Relaxed surfaces of IrPdB (Fdd2)

Miller indices refer to the conventional cell with roughly a = 8.8 Å, b = 10.1 Å, c = 6.6 Å. A slab's termination, or an adsorbate's site, needn't be the most stable one. Unless it was free, the lattice is the bulk crystal's, which may come from another functional.

A (101) slab (12 B, 12 Ir and 12 Pd atoms), relaxed in RPBE with the first 12 atoms held:
36
Lattice="5.5728 0 0 0 10.2877 0 0 0 21.7149" pbc="T T F"
B 2.688 2.711 9.841
B 5.474 10.149 9.841
Ir 1.358 1.206 10.7
Ir 4.145 1.365 10.7
Ir 1.19 3.937 10.828
Pd 5.06 6.33 10.778
Pd 2.274 6.529 10.778
Ir 3.976 8.922 10.828
Pd 3.802 3.958 11.73
Pd 1.016 8.902 11.73
B 2.788 0.139 11.874
B 0.001 2.433 11.874
B 3.251 4.964 7.573
B 0.464 7.895 7.573
Pd 3.184 1.242 8.103
Pd 0.397 1.33 8.103
Ir 4.674 6.378 8.092
Ir 1.888 6.481 8.092
Ir 1.784 3.695 8.226
Ir 4.57 9.164 8.226
Pd 4.564 3.684 8.721
Pd 1.778 9.175 8.721
B 0.558 5.21 9.162
B 3.344 7.65 9.162
B 1.928 5.016 12.545
B 4.714 7.843 12.545
Ir 3.308 6.382 13.394
Ir 0.521 6.477 13.394
Pd 1.714 1.264 13.483
Pd 4.501 1.308 13.483
Ir 0.545 3.707 13.461
Ir 3.331 9.153 13.461
B 4.707 5.046 14.128
B 1.92 7.814 14.128
Pd 3.153 3.672 14.355
Pd 0.367 9.188 14.355

A (101) slab (12 B, 12 Ir and 12 Pd atoms), relaxed in RPBE with the first 20 atoms held:
36
Lattice="5.5728 0 0 0 10.2877 0 0 0 21.7149" pbc="T T F"
B 3.251 4.964 6.323
B 0.464 7.895 6.323
Ir 4.674 6.378 6.842
Ir 1.888 6.481 6.842
Pd 3.184 1.242 6.853
Pd 0.397 1.33 6.853
Ir 1.784 3.695 6.976
Ir 4.57 9.164 6.976
Pd 4.564 3.684 7.471
Pd 1.778 9.175 7.471
B 0.558 5.21 7.912
B 3.344 7.65 7.912
B 2.688 2.711 8.591
B 5.474 10.149 8.591
Ir 1.358 1.206 9.45
Ir 4.145 1.365 9.45
Pd 5.06 6.33 9.528
Pd 2.274 6.529 9.528
Ir 1.19 3.937 9.578
Ir 3.976 8.922 9.578
Pd 3.875 3.961 10.239
Pd 1.088 8.898 10.239
B 2.783 0.137 10.609
B 5.569 2.435 10.609
B 2.024 4.965 11.292
B 4.81 7.894 11.292
Ir 3.397 6.394 12.104
Ir 0.61 6.465 12.104
Pd 1.793 1.273 12.225
Pd 4.579 1.299 12.225
Ir 0.569 3.693 12.204
Ir 3.355 9.167 12.204
Pd 3.225 3.696 12.891
B 4.791 5.089 12.877
B 2.005 7.77 12.877
Pd 0.439 9.164 12.891

A (101) slab (12 B, 12 Ir and 12 Pd atoms), relaxed in RPBE with the first 22 atoms held:
36
Lattice="5.5728 0 0 0 10.2877 0 0 0 21.7149" pbc="T T F"
Pd 3.153 3.672 6.109
Pd 0.367 9.188 6.109
B 4.707 5.046 6.337
B 1.92 7.814 6.337
Pd 1.714 1.264 6.982
Pd 4.501 1.308 6.982
Ir 0.545 3.707 7.004
Ir 3.331 9.153 7.004
Ir 3.308 6.382 7.071
Ir 0.521 6.477 7.071
B 1.928 5.016 7.92
B 4.714 7.843 7.92
B 2.788 0.139 8.591
B 0.001 2.433 8.591
Pd 3.802 3.958 8.735
Pd 1.016 8.902 8.735
Ir 1.19 3.937 9.637
Ir 3.976 8.922 9.637
Pd 5.06 6.33 9.687
Pd 2.274 6.529 9.687
Ir 1.358 1.206 9.765
Ir 4.145 1.365 9.765
B 2.708 2.681 10.652
B 5.494 10.179 10.652
B 0.567 5.21 11.3
B 3.354 7.65 11.3
Pd 4.575 3.682 11.75
Pd 1.789 9.177 11.75
Ir 1.793 3.695 12.238
Ir 4.579 9.165 12.238
Pd 3.199 1.242 12.375
Pd 0.413 1.33 12.375
Ir 4.684 6.379 12.372
Ir 1.898 6.481 12.372
B 3.26 4.965 12.892
B 0.474 7.895 12.892

A (101) slab with H added as an adsorbate (12 B, 1 H, 12 Ir and 12 Pd atoms), relaxed in RPBE with the first 20 atoms held:
37
Lattice="5.5728 0 0 0 10.2877 0 0 0 21.7149" pbc="T T F"
B 3.251 4.964 6.323
B 0.464 7.895 6.323
Ir 4.674 6.378 6.842
Ir 1.888 6.481 6.842
Pd 3.184 1.242 6.853
Pd 0.397 1.33 6.853
Ir 1.784 3.695 6.976
Ir 4.57 9.164 6.976
Pd 4.564 3.684 7.471
Pd 1.778 9.175 7.471
B 0.558 5.21 7.912
B 3.344 7.65 7.912
B 2.688 2.711 8.591
B 5.474 10.149 8.591
Ir 1.358 1.206 9.45
Ir 4.145 1.365 9.45
Pd 5.06 6.33 9.528
Pd 2.274 6.529 9.528
Ir 1.19 3.937 9.578
Ir 3.976 8.922 9.578
Pd 3.87 3.96 10.268
Pd 1.081 8.902 10.253
B 2.786 0.139 10.615
B 5.568 2.447 10.619
B 2.007 4.935 11.296
B 4.796 7.875 11.286
Ir 3.375 6.383 12.108
Ir 0.594 6.452 12.102
Pd 1.766 1.24 12.208
Pd 4.544 1.287 12.215
Ir 3.35 9.148 12.201
Ir 0.52 3.683 12.293
Pd 3.199 3.71 12.928
B 4.772 5.099 12.919
B 1.989 7.758 12.873
Pd 0.416 9.142 12.904
H 0.64 2.949 13.737

A (101) slab with H added as an adsorbate (12 B, 1 H, 12 Ir and 12 Pd atoms), relaxed in RPBE with the first 22 atoms held:
37
Lattice="5.5728 0 0 0 10.2877 0 0 0 21.7149" pbc="T T F"
Pd 3.153 3.672 6.109
Pd 0.367 9.188 6.109
B 4.707 5.046 6.337
B 1.92 7.814 6.337
Pd 1.714 1.264 6.982
Pd 4.501 1.308 6.982
Ir 0.545 3.707 7.004
Ir 3.331 9.153 7.004
Ir 3.308 6.382 7.071
Ir 0.521 6.477 7.071
B 1.928 5.016 7.92
B 4.714 7.843 7.92
B 2.788 0.139 8.591
B 0.001 2.433 8.591
Pd 3.802 3.958 8.735
Pd 1.016 8.902 8.735
Ir 1.19 3.937 9.637
Ir 3.976 8.922 9.637
Pd 5.06 6.33 9.687
Pd 2.274 6.529 9.687
Ir 1.358 1.206 9.765
Ir 4.145 1.365 9.765
B 2.703 2.671 10.661
B 5.491 10.178 10.653
B 0.6 5.243 11.29
B 3.369 7.674 11.294
Pd 4.596 3.714 11.705
Pd 1.817 9.19 11.706
Ir 1.812 3.725 12.236
Ir 4.651 9.176 12.293
Pd 3.228 1.295 12.39
Pd 0.449 1.356 12.413
Ir 4.717 6.407 12.362
Ir 1.933 6.507 12.38
B 3.299 4.986 12.876
B 0.513 7.91 12.947
H 4.721 0.118 13.459

A (101) slab (16 B, 16 Ir and 16 Pd atoms), relaxed in RPBE with the first 18 atoms held:
48
Lattice="5.5728 0 0 0 10.2877 0 0 0 24.3963" pbc="T T F"
Ir 1.358 1.206 10.7
Ir 4.145 1.365 10.7
Ir 1.19 3.937 10.828
Pd 5.06 6.33 10.778
Pd 2.274 6.529 10.778
Ir 3.976 8.922 10.828
Pd 3.802 3.958 11.73
Pd 1.016 8.902 11.73
B 2.788 0.139 11.874
B 0.001 2.433 11.874
B 1.93 5.005 12.523
B 4.716 7.855 12.523
Ir 3.387 6.35 13.382
Ir 0.6 6.509 13.382
Pd 1.516 1.186 13.46
Pd 4.302 1.386 13.46
Ir 0.432 3.778 13.509
Ir 3.218 9.081 13.509
B 3.267 4.966 7.566
B 0.481 7.893 7.566
Pd 3.204 1.245 8.076
Pd 0.418 1.327 8.076
Ir 4.69 6.373 8.087
Ir 1.904 6.486 8.087
Ir 1.8 3.7 8.219
Ir 4.587 9.159 8.219
Pd 4.584 3.681 8.712
Pd 1.798 9.179 8.712
B 0.579 5.214 9.162
B 3.366 7.646 9.162
B 2.705 2.664 9.793
B 5.491 10.195 9.793
Pd 3.069 3.762 14.375
Pd 0.282 9.097 14.375
B 4.814 5.302 14.569
B 2.027 7.558 14.569
B 1.19 2.713 15.233
B 3.976 10.146 15.233
Ir 5.354 1.245 16.074
Ir 2.568 1.327 16.074
Ir 5.359 4.013 16.149
Ir 2.573 8.846 16.149
Pd 3.763 6.406 16.188
Pd 0.976 6.453 16.188
B 3.963 2.66 16.812
B 1.176 10.2 16.812
Pd 2.399 4.036 16.975
Pd 5.185 8.824 16.975

A (101) slab (16 B, 16 Ir and 16 Pd atoms), relaxed in RPBE with the first 24 atoms held:
48
Lattice="5.5728 0 0 0 10.2877 0 0 0 24.3963" pbc="T T F"
B 3.267 4.966 6.316
B 0.481 7.893 6.316
Pd 3.204 1.245 6.826
Pd 0.418 1.327 6.826
Ir 4.69 6.373 6.837
Ir 1.904 6.486 6.837
Ir 1.8 3.7 6.969
Ir 4.587 9.159 6.969
Pd 4.584 3.681 7.462
Pd 1.798 9.179 7.462
B 0.579 5.214 7.912
B 3.366 7.646 7.912
B 2.705 2.664 8.543
B 5.491 10.195 8.543
Ir 1.358 1.206 9.45
Ir 4.145 1.365 9.45
Pd 5.06 6.33 9.528
Pd 2.274 6.529 9.528
Ir 1.19 3.937 9.578
Ir 3.976 8.922 9.578
Pd 3.802 3.958 10.48
Pd 1.016 8.902 10.48
B 2.788 0.139 10.624
B 0.001 2.433 10.624
B 1.883 5.034 11.272
B 4.67 7.826 11.272
Pd 1.544 1.217 12.174
Pd 4.33 1.355 12.174
Ir 0.433 3.771 12.234
Ir 3.303 6.354 12.174
Ir 0.516 6.506 12.174
Ir 3.219 9.088 12.234
Pd 3.07 3.732 13.104
Pd 0.283 9.128 13.104
B 4.755 5.268 13.309
B 1.969 7.592 13.309
B 1.18 2.716 13.976
B 3.967 10.143 13.976
Ir 5.34 1.249 14.81
Ir 2.554 1.323 14.81
Ir 5.347 4.014 14.885
Ir 2.56 8.846 14.885
Pd 3.766 6.408 14.954
Pd 0.98 6.452 14.954
B 3.948 2.661 15.545
B 1.162 10.199 15.545
Pd 2.387 4.035 15.702
Pd 5.173 8.825 15.702

A (101) slab (16 B, 16 Ir and 16 Pd atoms), relaxed in RPBE with the first 24 atoms held:
48
Lattice="5.5728 0 0 0 10.2877 0 0 0 24.3963" pbc="T T F"
Pd 2.399 4.036 6.171
Pd 5.185 8.824 6.171
B 3.963 2.66 6.334
B 1.176 10.2 6.334
Ir 5.359 4.013 6.998
Pd 3.763 6.406 6.958
Pd 0.976 6.453 6.958
Ir 2.573 8.846 6.998
Ir 5.354 1.245 7.072
Ir 2.568 1.327 7.072
B 1.19 2.713 7.914
B 3.976 10.146 7.914
B 4.814 5.302 8.577
B 2.027 7.558 8.577
Pd 3.069 3.762 8.771
Pd 0.282 9.097 8.771
Ir 0.432 3.778 9.637
Ir 3.218 9.081 9.637
Pd 1.516 1.186 9.687
Pd 4.302 1.386 9.687
Ir 3.387 6.35 9.765
Ir 0.6 6.509 9.765
B 1.93 5.005 10.624
B 4.716 7.855 10.624
B 2.805 0.172 11.241
B 0.019 2.4 11.241
Pd 3.802 3.95 11.569
Pd 1.016 8.909 11.569
Ir 1.123 3.944 12.28
Pd 5.201 6.352 12.314
Pd 2.415 6.508 12.314
Ir 3.91 8.915 12.28
Ir 1.407 1.222 12.442
Ir 4.193 1.35 12.442
B 2.749 2.695 13.319
B 5.536 10.164 13.319
B 0.531 5.179 13.976
B 3.317 7.681 13.976
Pd 4.575 3.669 14.511
Pd 1.788 9.19 14.511
Ir 1.787 3.689 14.885
Ir 4.574 9.171 14.885
Ir 4.647 6.383 15.004
Ir 1.86 6.477 15.004
Pd 3.182 1.247 15.054
Pd 0.396 1.325 15.054
B 3.226 4.984 15.559
B 0.439 7.876 15.559

A (101) slab with C added as an adsorbate (32 B, 1 C, 32 Ir and 32 Pd atoms), relaxed in RPBE with the first 48 atoms held:
97
Lattice="-11.1456 0 0 -5.5728 -10.2877 0 0 0 24.3963" pbc="T T F"
B -13.451 -5.321 6.316
B -7.878 -5.321 6.316
B -10.665 -2.395 6.316
B -5.092 -2.395 6.316
Pd -13.514 -9.043 6.826
Pd -10.728 -8.96 6.826
Pd -7.941 -9.043 6.826
Pd -5.155 -8.96 6.826
Ir -12.028 -3.914 6.837
Ir -6.456 -3.914 6.837
Ir -9.242 -3.801 6.837
Ir -3.669 -3.801 6.837
Ir -9.345 -6.588 6.969
Ir -3.772 -6.588 6.969
Ir -6.559 -1.128 6.969
Ir -0.986 -1.128 6.969
Pd -12.134 -6.607 7.462
Pd -6.561 -6.607 7.462
Pd -9.348 -1.109 7.462
Pd -3.775 -1.109 7.462
B -10.566 -5.074 7.912
B -4.993 -5.074 7.912
B -7.78 -2.642 7.912
B -2.207 -2.642 7.912
B -14.014 -7.623 8.543
B -8.441 -7.623 8.543
B -5.654 -0.092 8.543
B -0.082 -0.092 8.543
Ir -15.36 -9.081 9.45
Ir -9.787 -9.081 9.45
Ir -12.574 -8.922 9.45
Ir -7.001 -8.922 9.45
Pd -11.658 -3.958 9.528
Pd -6.085 -3.958 9.528
Pd -8.872 -3.758 9.528
Pd -3.299 -3.758 9.528
Ir -9.956 -6.35 9.578
Ir -4.383 -6.35 9.578
Ir -7.17 -1.365 9.578
Ir -1.597 -1.365 9.578
Pd -12.916 -6.33 10.48
Pd -7.344 -6.33 10.48
Pd -10.13 -1.386 10.48
Pd -4.557 -1.386 10.48
B -13.931 -10.149 10.624
B -8.358 -10.149 10.624
B -11.144 -7.855 10.624
B -5.571 -7.855 10.624
B -9.218 -5.261 11.264
B -3.651 -5.269 11.275
B -6.455 -2.454 11.268
B -12.027 -2.444 11.285
Ir -10.587 -3.772 12.145
Ir -5.01 -3.782 12.144
Pd -15.237 -9.113 12.162
Pd -9.661 -9.095 12.178
Pd -12.455 -8.897 12.169
Pd -6.865 -8.91 12.166
Ir -10.681 -6.512 12.214
Ir -5.133 -6.51 12.222
Ir -7.801 -3.932 12.171
Ir -2.225 -3.936 12.188
Ir -7.908 -1.199 12.236
Ir -2.37 -1.208 12.248
Pd -8.072 -6.527 13.139
Pd -5.263 -1.191 13.123
Pd -13.678 -6.512 13.204
Pd -10.92 -1.198 13.201
B -11.91 -5.044 13.253
B -6.338 -4.988 13.331
B -9.156 -2.68 13.291
B -3.577 -2.708 13.314
B -9.959 -7.587 13.939
B -4.44 -7.628 13.915
B -1.666 -0.063 13.886
B -7.169 -0.136 13.958
Ir -5.807 -9.082 14.81
Ir -11.378 -9.027 14.801
Ir -8.595 -8.951 14.818
Ir -14.16 -8.947 14.77
Ir -11.341 -6.267 14.858
Ir -5.777 -6.304 14.882
Pd -10.123 -3.862 14.919
Pd -4.625 -3.846 14.916
Ir -8.587 -1.426 14.889
Pd -7.374 -3.871 14.951
Ir -3 -1.424 14.997
Pd -12.978 -3.965 15.109
B -12.774 -7.596 15.504
B -7.18 -7.642 15.565
B -9.92 -0.028 15.583
B -4.431 -0.018 15.62
Pd -8.727 -6.247 15.741
Pd -5.965 -1.43 15.716
Pd -14.357 -6.303 15.845
Pd -11.389 -1.581 15.904
C -2.018 -2.389 16.242

A (101) slab with C added as an adsorbate (32 B, 1 C, 32 Ir and 32 Pd atoms), relaxed in RPBE with the first 48 atoms held:
97
Lattice="-11.1456 0 0 -5.5728 -10.2877 0 0 0 24.3963" pbc="T T F"
Pd -14.319 -6.252 6.171
Pd -8.747 -6.252 6.171
Pd -11.533 -1.464 6.171
Pd -5.96 -1.464 6.171
B -12.756 -7.628 6.334
B -7.183 -7.628 6.334
B -9.969 -0.088 6.334
B -4.396 -0.088 6.334
Ir -11.359 -6.275 6.998
Ir -5.787 -6.275 6.998
Pd -12.956 -3.881 6.958
Pd -7.383 -3.881 6.958
Pd -10.169 -3.834 6.958
Pd -4.596 -3.834 6.958
Ir -8.573 -1.441 6.998
Ir -3 -1.441 6.998
Ir -14.151 -8.961 7.072
Ir -11.364 -9.042 7.072
Ir -8.578 -8.961 7.072
Ir -5.792 -9.042 7.072
B -9.956 -7.575 7.914
B -4.383 -7.575 7.914
B -7.169 -0.141 7.914
B -1.596 -0.141 7.914
B -11.904 -4.986 8.577
B -6.332 -4.986 8.577
B -9.118 -2.73 8.577
B -3.545 -2.73 8.577
Pd -13.65 -6.525 8.771
Pd -8.077 -6.525 8.771
Pd -10.863 -1.19 8.771
Pd -5.291 -1.19 8.771
Ir -10.714 -6.509 9.637
Ir -5.141 -6.509 9.637
Ir -7.927 -1.206 9.637
Ir -2.355 -1.206 9.637
Pd -15.202 -9.101 9.687
Pd -9.629 -9.101 9.687
Pd -12.416 -8.902 9.687
Pd -6.843 -8.902 9.687
Ir -7.759 -3.937 9.765
Ir -2.186 -3.937 9.765
Ir -10.545 -3.778 9.765
Ir -4.972 -3.778 9.765
B -9.216 -5.283 10.624
B -3.643 -5.283 10.624
B -12.002 -2.433 10.624
B -6.429 -2.433 10.624
B -8.344 -10.12 11.249
B -11.134 -7.897 11.247
B -5.568 -7.888 11.237
B -13.927 -10.13 11.264
Pd -12.92 -6.341 11.541
Pd -10.131 -1.376 11.518
Pd -4.558 -1.384 11.539
Pd -7.339 -6.333 11.573
Ir -10.015 -6.361 12.276
Ir -4.458 -6.343 12.269
Pd -11.532 -3.947 12.314
Pd -5.953 -3.928 12.329
Pd -8.752 -3.783 12.312
Pd -3.176 -3.771 12.299
Ir -7.231 -1.389 12.313
Ir -1.65 -1.38 12.279
Ir -6.958 -8.944 12.439
Ir -15.322 -9.07 12.456
Ir -9.747 -9.077 12.469
Ir -12.532 -8.945 12.452
B -13.974 -7.528 13.222
B -5.6 -0.195 13.235
B -8.389 -7.599 13.316
B -11.201 -0.133 13.323
B -10.574 -5.119 13.966
B -5.042 -5.142 13.979
B -7.774 -2.657 13.983
B -2.187 -2.677 13.957
Pd -12.128 -6.647 14.418
Pd -3.734 -1.172 14.421
Pd -9.377 -1.139 14.369
Pd -6.567 -6.652 14.509
Ir -9.343 -6.624 14.889
Ir -3.77 -6.644 14.865
Ir -0.978 -1.165 14.895
Pd -7.973 -9.088 15.038
Ir -12.025 -3.956 15.021
Ir -6.462 -3.946 15.042
Ir -3.661 -3.876 14.992
Ir -9.243 -3.835 15.013
Ir -6.438 -1.156 14.971
Pd -13.61 -9.059 15.119
Pd -5.215 -9.001 15.08
Pd -10.754 -8.992 15.209
B -13.45 -5.375 15.544
B -7.9 -5.346 15.589
B -5.035 -2.512 15.609
B -10.662 -2.438 15.556
C -12.241 -9.98 16.122

A (101) slab with O added as an adsorbate (32 B, 32 Ir, 1 O and 32 Pd atoms), relaxed in RPBE with the first 48 atoms held:
97
Lattice="-11.1456 0 0 -5.5728 -10.2877 0 0 0 24.3963" pbc="T T F"
Pd -14.319 -6.252 6.171
Pd -8.747 -6.252 6.171
Pd -11.533 -1.464 6.171
Pd -5.96 -1.464 6.171
B -12.756 -7.628 6.334
B -7.183 -7.628 6.334
B -9.969 -0.088 6.334
B -4.396 -0.088 6.334
Ir -11.359 -6.275 6.998
Ir -5.787 -6.275 6.998
Pd -12.956 -3.881 6.958
Pd -7.383 -3.881 6.958
Pd -10.169 -3.834 6.958
Pd -4.596 -3.834 6.958
Ir -8.573 -1.441 6.998
Ir -3 -1.441 6.998
Ir -14.151 -8.961 7.072
Ir -11.364 -9.042 7.072
Ir -8.578 -8.961 7.072
Ir -5.792 -9.042 7.072
B -9.956 -7.575 7.914
B -4.383 -7.575 7.914
B -7.169 -0.141 7.914
B -1.596 -0.141 7.914
B -11.904 -4.986 8.577
B -6.332 -4.986 8.577
B -9.118 -2.73 8.577
B -3.545 -2.73 8.577
Pd -13.65 -6.525 8.771
Pd -8.077 -6.525 8.771
Pd -10.863 -1.19 8.771
Pd -5.291 -1.19 8.771
Ir -10.714 -6.509 9.637
Ir -5.141 -6.509 9.637
Ir -7.927 -1.206 9.637
Ir -2.355 -1.206 9.637
Pd -15.202 -9.101 9.687
Pd -9.629 -9.101 9.687
Pd -12.416 -8.902 9.687
Pd -6.843 -8.902 9.687
Ir -7.759 -3.937 9.765
Ir -2.186 -3.937 9.765
Ir -10.545 -3.778 9.765
Ir -4.972 -3.778 9.765
B -9.216 -5.283 10.624
B -3.643 -5.283 10.624
B -12.002 -2.433 10.624
B -6.429 -2.433 10.624
B -13.91 -10.125 11.247
B -8.341 -10.129 11.244
B -11.119 -7.906 11.235
B -5.553 -7.888 11.243
Pd -10.124 -1.381 11.539
Pd -4.556 -1.398 11.514
Pd -12.911 -6.337 11.561
Pd -7.33 -6.34 11.566
Ir -10.005 -6.372 12.274
Ir -4.438 -6.346 12.283
Pd -11.514 -3.956 12.311
Pd -5.941 -3.928 12.331
Pd -8.734 -3.787 12.296
Pd -3.168 -3.777 12.334
Ir -7.223 -1.37 12.304
Ir -1.646 -1.387 12.277
Ir -15.314 -9.072 12.443
Ir -6.952 -8.954 12.432
Ir -12.527 -8.936 12.436
Ir -9.746 -9.098 12.451
B -13.955 -7.598 13.311
B -8.39 -7.627 13.31
B -5.656 -0.17 13.326
B -11.176 -0.139 13.31
B -10.597 -5.148 13.965
B -4.996 -5.109 13.992
B -7.71 -2.661 13.963
B -2.222 -2.646 13.992
Pd -3.749 -1.151 14.342
Pd -9.324 -1.137 14.442
Pd -12.119 -6.655 14.524
Pd -6.541 -6.684 14.485
Ir -9.339 -6.645 14.878
Ir -3.755 -6.635 14.888
Ir -6.462 -1.242 14.915
Ir -0.952 -1.159 14.88
Pd -13.506 -9.101 15.026
Pd -7.937 -9.096 15.038
Ir -6.442 -3.976 15.043
Ir -12.036 -3.939 15.004
Ir -9.243 -3.848 14.96
Pd -10.727 -9.029 15.054
Pd -5.145 -9.014 15.069
Ir -3.683 -3.828 15.064
B -7.883 -5.352 15.515
B -10.646 -2.45 15.536
B -13.477 -5.32 15.569
B -5.053 -2.555 16.064
O -5.494 -1.626 16.89

A (101) slab with O added as an adsorbate (32 B, 32 Ir, 1 O and 32 Pd atoms), relaxed in RPBE with the first 48 atoms held:
97
Lattice="-11.1456 0 0 -5.5728 -10.2877 0 0 0 24.3963" pbc="T T F"
B -13.451 -5.321 6.316
B -7.878 -5.321 6.316
B -10.665 -2.395 6.316
B -5.092 -2.395 6.316
Pd -13.514 -9.043 6.826
Pd -10.728 -8.96 6.826
Pd -7.941 -9.043 6.826
Pd -5.155 -8.96 6.826
Ir -12.028 -3.914 6.837
Ir -6.456 -3.914 6.837
Ir -9.242 -3.801 6.837
Ir -3.669 -3.801 6.837
Ir -9.345 -6.588 6.969
Ir -3.772 -6.588 6.969
Ir -6.559 -1.128 6.969
Ir -0.986 -1.128 6.969
Pd -12.134 -6.607 7.462
Pd -6.561 -6.607 7.462
Pd -9.348 -1.109 7.462
Pd -3.775 -1.109 7.462
B -10.566 -5.074 7.912
B -4.993 -5.074 7.912
B -7.78 -2.642 7.912
B -2.207 -2.642 7.912
B -14.014 -7.623 8.543
B -8.441 -7.623 8.543
B -5.654 -0.092 8.543
B -0.082 -0.092 8.543
Ir -15.36 -9.081 9.45
Ir -9.787 -9.081 9.45
Ir -12.574 -8.922 9.45
Ir -7.001 -8.922 9.45
Pd -11.658 -3.958 9.528
Pd -6.085 -3.958 9.528
Pd -8.872 -3.758 9.528
Pd -3.299 -3.758 9.528
Ir -9.956 -6.35 9.578
Ir -4.383 -6.35 9.578
Ir -7.17 -1.365 9.578
Ir -1.597 -1.365 9.578
Pd -12.916 -6.33 10.48
Pd -7.344 -6.33 10.48
Pd -10.13 -1.386 10.48
Pd -4.557 -1.386 10.48
B -13.931 -10.149 10.624
B -8.358 -10.149 10.624
B -11.144 -7.855 10.624
B -5.571 -7.855 10.624
B -3.672 -5.267 11.272
B -9.257 -5.245 11.267
B -12.024 -2.442 11.271
B -6.468 -2.45 11.267
Ir -2.253 -3.923 12.149
Ir -5.042 -3.782 12.15
Pd -15.205 -9.101 12.188
Pd -9.628 -9.069 12.173
Pd -12.413 -8.919 12.16
Pd -6.843 -8.928 12.196
Ir -10.708 -6.501 12.227
Ir -5.138 -6.518 12.229
Ir -7.824 -3.935 12.16
Ir -10.607 -3.76 12.18
Ir -7.918 -1.208 12.239
Ir -2.346 -1.193 12.222
Pd -13.654 -6.526 13.123
Pd -8.071 -6.542 13.104
Pd -5.297 -1.168 13.132
Pd -10.913 -1.154 13.171
B -11.955 -4.999 13.299
B -6.372 -5.002 13.311
B -9.129 -2.683 13.323
B -3.596 -2.69 13.274
B -4.44 -7.613 13.949
B -9.938 -7.535 13.969
B -7.24 -0.135 13.973
B -1.584 -0.13 13.999
Ir -11.38 -9.011 14.746
Ir -8.588 -8.954 14.807
Ir -14.173 -8.91 14.823
Ir -5.792 -9.04 14.907
Ir -5.794 -6.267 14.882
Ir -11.351 -6.239 14.875
Pd -12.975 -3.871 14.929
Pd -7.399 -3.836 14.919
Pd -4.624 -3.813 14.928
Ir -3.035 -1.431 14.856
Ir -8.691 -1.347 14.868
Pd -10.2 -3.768 14.952
B -12.767 -7.582 15.488
B -4.44 -0.079 15.491
B -7.186 -7.63 15.563
Pd -14.331 -6.207 15.725
Pd -8.737 -6.23 15.695
Pd -6.016 -1.416 15.706
Pd -11.74 -1.415 15.786
B -15.494 -10.134 16.013
O -9.672 -0.841 16.869

A (101) slab (32 B, 32 Ir and 32 Pd atoms), relaxed in RPBE with the first 48 atoms held:
96
Lattice="-11.1456 0 0 -5.5728 -10.2877 0 0 0 24.3963" pbc="T T F"
Pd -14.319 -6.252 6.171
Pd -8.747 -6.252 6.171
Pd -11.533 -1.464 6.171
Pd -5.96 -1.464 6.171
B -12.756 -7.628 6.334
B -7.183 -7.628 6.334
B -9.969 -0.088 6.334
B -4.396 -0.088 6.334
Ir -11.359 -6.275 6.998
Ir -5.787 -6.275 6.998
Pd -12.956 -3.881 6.958
Pd -7.383 -3.881 6.958
Pd -10.169 -3.834 6.958
Pd -4.596 -3.834 6.958
Ir -8.573 -1.441 6.998
Ir -3 -1.441 6.998
Ir -14.151 -8.961 7.072
Ir -11.364 -9.042 7.072
Ir -8.578 -8.961 7.072
Ir -5.792 -9.042 7.072
B -9.956 -7.575 7.914
B -4.383 -7.575 7.914
B -7.169 -0.141 7.914
B -1.596 -0.141 7.914
B -11.904 -4.986 8.577
B -6.332 -4.986 8.577
B -9.118 -2.73 8.577
B -3.545 -2.73 8.577
Pd -13.65 -6.525 8.771
Pd -8.077 -6.525 8.771
Pd -10.863 -1.19 8.771
Pd -5.291 -1.19 8.771
Ir -10.714 -6.509 9.637
Ir -5.141 -6.509 9.637
Ir -7.927 -1.206 9.637
Ir -2.355 -1.206 9.637
Pd -15.202 -9.101 9.687
Pd -9.629 -9.101 9.687
Pd -12.416 -8.902 9.687
Pd -6.843 -8.902 9.687
Ir -7.759 -3.937 9.765
Ir -2.186 -3.937 9.765
Ir -10.545 -3.778 9.765
Ir -4.972 -3.778 9.765
B -9.216 -5.283 10.624
B -3.643 -5.283 10.624
B -12.002 -2.433 10.624
B -6.429 -2.433 10.624
B -13.908 -10.11 11.239
B -8.333 -10.11 11.238
B -11.122 -7.894 11.238
B -5.55 -7.893 11.238
Pd -12.914 -6.337 11.566
Pd -7.341 -6.338 11.565
Pd -10.124 -1.378 11.565
Pd -4.554 -1.379 11.561
Ir -10.02 -6.344 12.279
Ir -4.447 -6.344 12.28
Pd -11.512 -3.936 12.317
Pd -5.939 -3.934 12.316
Pd -8.726 -3.78 12.316
Pd -3.151 -3.781 12.316
Ir -7.233 -1.371 12.28
Ir -1.658 -1.372 12.279
Ir -15.309 -9.065 12.444
Ir -9.736 -9.067 12.443
Ir -12.522 -8.937 12.443
Ir -6.949 -8.937 12.443
B -13.962 -7.591 13.314
B -8.388 -7.589 13.312
B -11.175 -0.123 13.318
B -5.604 -0.127 13.312
B -10.599 -5.109 13.978
B -5.026 -5.108 13.977
B -7.81 -2.615 13.976
B -2.231 -2.616 13.975
Pd -12.128 -6.623 14.509
Pd -6.556 -6.623 14.506
Pd -9.343 -1.101 14.505
Pd -3.775 -1.102 14.484
Ir -9.341 -6.604 14.885
Ir -3.769 -6.603 14.885
Ir -6.557 -1.118 14.886
Ir -0.983 -1.12 14.885
Ir -12.052 -3.909 15.01
Ir -6.48 -3.908 15.008
Ir -9.266 -3.815 15.008
Ir -3.693 -3.813 15.006
Pd -13.523 -9.044 15.059
Pd -10.737 -8.967 15.061
Pd -7.952 -9.047 15.056
Pd -5.164 -8.967 15.062
B -5.112 -2.409 15.55
B -13.475 -5.309 15.561
B -7.902 -5.309 15.56
B -10.687 -2.414 15.561
